Relaxed surfaces of Cd2HgTe3 (Imm2)

Miller indices refer to the conventional cell with roughly a = 4.6 Å, b = 13.9 Å, c = 6.5 Å. A slab's termination, or an adsorbate's site, needn't be the most stable one. Unless it was free, the lattice is the bulk crystal's, which may come from another functional.

A (010) slab (4 Cd, 2 Hg and 6 Te atoms), relaxed in r2SCAN with the first 4 atoms held:
12
Lattice="4.6435 0 0 0 6.5594 0 0 0 25.9778" pbc="T T F"
Te 0 1.645 11.825
Cd 2.322 3.278 11.828
Hg 0 0 14.149
Te 2.322 4.913 14.149
Te 0 1.524 6.992
Hg 2.322 2.819 7.793
Cd 0 0.079 9.416
Te 2.322 4.981 9.557
Te 0 1.711 16.428
Cd 2.322 3.367 16.569
Cd 0 6.116 18.188
Te 2.322 4.815 18.983

A (100) slab (10 Cd, 5 Hg and 15 Te atoms), relaxed in r2SCAN:
30
Lattice="6.5594 0 0 0 13.9187 0 0 0 23.667" pbc="T T F"
Te 1.686 2.326 6.999
Te 1.651 6.959 6.959
Te 1.686 11.593 6.999
Hg 0.392 0 7.789
Cd 0.359 4.633 7.781
Cd 0.359 9.285 7.781
Cd 3.128 2.323 9.421
Hg 3.063 6.959 9.38
Cd 3.128 11.596 9.421
Te 4.78 0 9.539
Te 4.776 4.649 9.543
Te 4.776 9.27 9.543
Hg 6.468 0 11.834
Te 1.564 2.331 11.834
Cd 6.447 4.642 11.834
Te 1.551 6.959 11.834
Cd 6.447 9.277 11.834
Te 1.564 11.588 11.834
Te 4.78 0 14.128
Te 4.776 4.649 14.124
Te 4.776 9.27 14.124
Cd 3.128 2.323 14.246
Cd 3.128 11.596 14.246
Hg 3.063 6.959 14.287
Hg 0.392 0 15.878
Cd 0.359 4.633 15.886
Cd 0.359 9.285 15.886
Te 1.686 2.326 16.668
Te 1.651 6.959 16.708
Te 1.686 11.593 16.668

A (010) slab (4 Cd, 2 Hg and 6 Te atoms), relaxed in r2SCAN:
12
Lattice="4.6435 0 0 0 6.5594 0 0 0 25.9889" pbc="T T F"
Te 0 1.629 6.956
Cd 2.322 2.903 7.831
Hg 0 0.125 9.311
Te 2.322 5.027 9.617
Te 0 1.721 11.75
Cd 2.322 3.355 11.951
Cd 0 0.075 14.038
Te 2.322 5.001 14.239
Te 0 1.747 16.372
Hg 2.322 3.405 16.678
Cd 0 6.183 18.158
Te 2.322 4.909 19.033

A (132) slab (10 Cd, 5 Hg and 15 Te atoms), relaxed in r2SCAN with the first 6 atoms held:
30
Lattice="8.0361 0 0 -0.0061 11.3699 0 0 0 23.6708" pbc="T T F"
Cd 4.018 0.003 11.833
Te 4.01 2.842 11.836
Hg 6.695 3.792 11.834
Te 6.696 6.639 11.83
Cd 1.337 7.583 11.834
Te 1.336 10.421 11.841
Te 3.91 2.915 7.006
Te 6.575 6.692 7.009
Te 1.259 10.478 6.972
Cd 3.664 0.266 7.791
Cd 6.316 4.044 7.808
Hg 0.944 7.833 7.779
Cd 2.73 3.753 9.422
Cd 5.399 7.553 9.423
Hg 0.104 11.3 9.39
Te 0.046 2.8 9.55
Te 2.712 6.604 9.553
Te 5.404 10.399 9.554
Te 0.05 2.811 14.126
Te 2.728 6.614 14.116
Te 5.383 10.392 14.117
Cd 2.737 3.768 14.243
Cd 0.033 11.33 14.246
Hg 5.462 7.523 14.288
Hg 3.624 0.281 15.873
Cd 6.328 4.051 15.875
Cd 0.976 7.844 15.88
Te 3.916 2.929 16.661
Te 6.613 6.692 16.703
Te 1.221 10.495 16.664

A (130) slab (20 Cd, 10 Hg and 30 Te atoms), relaxed in r2SCAN:
60
Lattice="6.5594 0 0 0 19.6924 0 0 0 30.7919" pbc="T T F"
Hg 6.549 6.572 8.602
Cd 0.02 0.019 8.689
Cd 6.548 13.122 8.682
Te 1.888 1.883 8.767
Te 4.695 4.707 8.753
Te 1.858 8.423 8.76
Te 4.699 11.239 8.765
Te 1.841 15.002 8.758
Te 4.71 17.85 8.77
Cd 3.275 6.561 10.449
Hg 3.275 13.127 10.426
Cd 3.285 0.011 10.457
Hg 0.004 3.29 10.451
Cd 0.001 9.836 10.464
Cd 6.551 16.414 10.462
Te 4.941 1.622 12.12
Te 1.626 4.954 12.123
Te 4.942 8.17 12.113
Te 1.609 11.516 12.112
Te 4.938 14.743 12.114
Te 1.622 18.078 12.109
Cd 3.28 3.286 13.713
Hg 3.28 9.844 13.701
Cd 3.273 16.407 13.709
Hg 0.001 -0.001 13.809
Cd 0.001 6.564 13.798
Cd 6.552 13.129 13.798
Te 1.65 1.673 15.398
Te 4.929 4.889 15.394
Te 1.631 8.238 15.397
Te 4.919 11.46 15.4
Te 1.64 14.794 15.392
Te 4.911 18.016 15.395
Hg 3.281 6.563 16.983
Cd 3.272 13.125 16.994
Cd 3.281 19.69 16.994
Cd 0 3.275 17.079
Cd 6.553 9.846 17.083
Hg 0 16.409 17.091
Te 4.905 1.607 18.669
Te 1.662 4.94 18.672
Te 4.902 8.175 18.683
Te 1.658 11.51 18.678
Te 4.889 14.738 18.679
Te 1.663 18.084 18.679
Cd 6.554 0 20.342
Hg 3.284 3.272 20.341
Cd 0.005 6.55 20.334
Cd 3.271 9.839 20.33
Cd 3.28 16.417 20.328
Hg 6.554 13.127 20.366
Te 1.415 1.855 22.039
Te 5.168 4.678 22.025
Te 1.43 8.403 22.022
Te 5.121 11.252 22.034
Te 1.419 15.014 22.027
Te 5.137 17.831 22.032
Cd 3.3 6.542 22.103
Cd 3.269 13.132 22.11
Hg 3.269 19.682 22.19
